Relaxed surfaces of Ru2IrB2 (P4/mbm)

Miller indices refer to the conventional cell with roughly a = 5.5 Å, c = 3.4 Å. A slab's termination, or an adsorbate's site, needn't be the most stable one. Unless it was free, the lattice is the bulk crystal's, which may come from another functional.

A (201) slab (20 B, 10 Ir and 20 Ru atoms), relaxed in r2SCAN:
50
Lattice="5.4589 0 0 0 8.9905 0 0 0 24.1195" pbc="T T F"
B 4.71 3.06 7.453
B 3.478 7.556 7.453
Ru 4.503 0.592 7.601
Ru 3.685 5.087 7.601
Ir 2.688 2.518 7.752
Ir 0.042 7.013 7.752
B 0.641 2.117 7.952
B 2.088 6.612 7.952
Ru 0.837 4.475 8.108
Ru 1.892 8.97 8.108
B 3.425 1.354 9.328
B 4.763 5.85 9.328
Ru 4.369 3.397 9.653
Ru 3.819 7.892 9.653
Ir 0.119 0.973 9.899
Ir 2.61 5.469 9.899
B 2.154 0.48 10.315
Ru 1.801 2.946 10.3
B 0.575 4.975 10.315
Ru 0.929 7.441 10.3
B 3.348 4.22 11.558
B 4.84 8.715 11.558
Ru 3.732 1.723 11.686
Ru 4.456 6.218 11.686
Ir 0 3.78 12.06
Ir 2.729 8.276 12.06
Ru 1.003 1.342 12.434
Ru 1.727 5.838 12.434
B 2.11 3.341 12.562
B 0.619 7.836 12.562
Ru 4.53 0.12 13.819
B 4.884 2.586 13.804
Ru 3.658 4.615 13.819
B 3.305 7.081 13.804
Ir 2.849 2.092 14.22
Ir 5.339 6.588 14.22
Ru 1.09 4.164 14.467
Ru 1.64 8.659 14.467
B 0.695 1.711 14.791
B 2.034 6.206 14.791
Ru 4.622 3.086 16.011
Ru 3.567 7.581 16.011
B 3.371 0.949 16.168
B 4.817 5.444 16.168
Ir 5.417 0.547 16.368
Ir 2.771 5.043 16.368
Ru 1.774 2.474 16.518
Ru 0.956 6.969 16.518
B 1.981 0.005 16.666
B 0.748 4.5 16.666

A (111) slab (32 B, 16 Ir and 32 Ru atoms), relaxed in r2SCAN with the first 28 atoms held:
80
Lattice="7.72 0 0 0 10.518 0 0 0 24.9064" pbc="T T F"
Ru 0.579 0.602 11.142
Ru 3.281 0.602 11.142
Ir 0 3.231 11.142
Ir 3.86 3.231 11.142
Ru 4.439 5.861 11.142
Ru 7.141 5.861 11.142
Ir 0 8.49 11.142
Ir 3.86 8.49 11.142
B 1.93 2.484 11.834
B 5.79 7.743 11.834
Ru 1.93 4.869 12.06
Ru 5.79 10.128 12.06
B 4.878 1.815 12.453
B 6.702 1.815 12.453
B 1.018 7.074 12.453
B 2.842 7.074 12.453
Ru 5.79 4.019 12.847
Ru 1.93 9.278 12.847
B 1.93 1.145 13.073
B 5.79 6.404 13.073
Ir 0 0.398 13.764
Ir 3.86 0.398 13.764
Ru 0.579 3.028 13.764
Ru 3.281 3.028 13.764
Ir 0 5.657 13.764
Ir 3.86 5.657 13.764
Ru 4.439 8.287 13.764
Ru 7.141 8.287 13.764
B 4.902 7.752 7.58
B 6.678 7.752 7.58
Ru 5.79 9.672 7.97
B 5.79 1.747 8.077
B 1.93 7 8.065
Ru 1.93 4.371 8.175
B 5.79 5.109 8.221
Ir 3.907 6.059 8.328
Ir 7.673 6.059 8.328
B 1.93 10.472 8.283
Ir 0.031 0.811 8.481
Ir 3.829 0.811 8.481
Ru 0.586 8.683 8.579
Ru 3.274 8.683 8.579
Ru 4.464 3.431 8.651
Ru 7.116 3.431 8.651
Ru 1.93 2.336 9.328
Ru 5.79 7.524 9.553
B 4.832 10.057 9.855
B 6.748 10.057 9.855
B 0.988 4.824 9.97
B 2.872 4.824 9.97
Ru 5.79 1.615 10.299
B 5.79 4.104 10.296
Ru 1.93 6.933 10.257
B 1.93 9.426 10.493
B 5.79 9.981 14.414
Ru 5.79 1.955 14.649
B 1.93 4.785 14.611
Ru 1.93 7.274 14.607
B 4.848 4.064 14.936
B 6.732 4.064 14.936
B 0.972 9.35 15.052
B 2.888 9.35 15.052
Ru 1.93 1.364 15.353
Ru 5.79 6.552 15.578
Ru 4.446 0.205 16.328
Ru 7.134 0.205 16.328
Ru 0.604 5.458 16.255
Ru 3.256 5.458 16.255
Ir 3.891 8.078 16.425
Ir 7.689 8.078 16.425
Ir 0.047 2.83 16.578
Ir 3.813 2.83 16.578
B 5.79 8.935 16.624
B 1.93 3.78 16.685
Ru 5.79 4.517 16.731
B 5.79 1.889 16.841
B 1.93 7.141 16.829
Ru 1.93 9.735 16.936
B 1.042 1.136 17.326
B 2.818 1.136 17.326

A (201) slab (16 B, 8 Ir and 16 Ru atoms), relaxed in RPBE:
40
Lattice="5.5087 0 0 0 9.0815 0 0 0 22.0206" pbc="T T F"
B 4.758 0.207 7.484
B 3.505 4.748 7.484
Ru 3.727 2.245 7.575
Ru 4.537 6.786 7.575
Ir 0.047 4.197 7.762
Ir 2.708 8.738 7.762
B 2.11 3.795 7.986
B 0.644 8.336 7.986
Ru 0.864 1.646 8.1
Ru 1.891 6.187 8.1
B 4.803 3.002 9.351
B 3.46 7.543 9.351
Ru 4.386 0.583 9.651
Ru 3.877 5.124 9.651
Ir 2.659 2.665 9.912
Ir 0.095 7.205 9.912
Ru 1.787 0.139 10.32
B 0.565 2.118 10.35
Ru 0.968 4.68 10.32
B 2.189 6.659 10.35
B 3.32 1.48 11.671
Ru 4.541 3.459 11.7
B 4.944 6.02 11.671
Ru 3.722 7.999 11.7
Ir 5.414 0.933 12.109
Ir 2.849 5.474 12.109
Ru 1.631 3.014 12.369
Ru 1.123 7.555 12.369
B 2.049 0.596 12.669
B 0.706 5.136 12.669
Ru 3.618 1.951 13.921
Ru 4.645 6.492 13.921
B 3.399 4.343 14.034
B 4.864 8.884 14.034
Ir 5.462 3.941 14.259
Ir 2.801 8.482 14.259
Ru 0.972 1.352 14.446
Ru 1.782 5.893 14.446
B 2.004 3.39 14.536
B 0.75 7.931 14.536
